Relaxed structures from a DFT study of gaseous SnBr3; name: tin tribromide

They can include metastable forms and fragments. An ion may have rearranged or come apart. Learned potentials proposed many of the starting structures.

The neutral form of SnBr3 (3 Br and 1 Sn atoms, doublet), relaxed in ωB97X-D3(BJ):
4
pbc="F F F"
Sn -0.394 -0.103 0.522
Br 1.646 1.108 1.18
Br -1.538 1.23 -1.201
Br 0.286 -2.235 -0.501

The cation of SnBr3 (3 Br and 1 Sn atoms, charge +1, singlet), relaxed in ωB97X-D3(BJ):
4
pbc="F F F"
Sn 0.001 0 -0.002
Br 1.506 1.112 1.434
Br -1.669 1.222 -1.135
Br 0.161 -2.335 -0.297

The anion of SnBr3 (3 Br and 1 Sn atoms, charge -1, singlet), relaxed in ωB97X-D3(BJ):
4
pbc="F F F"
Sn 0.58 0.158 -0.782
Br 1.297 0.989 1.574
Br -1.836 1.114 -0.73
Br -0.04 -2.261 -0.062
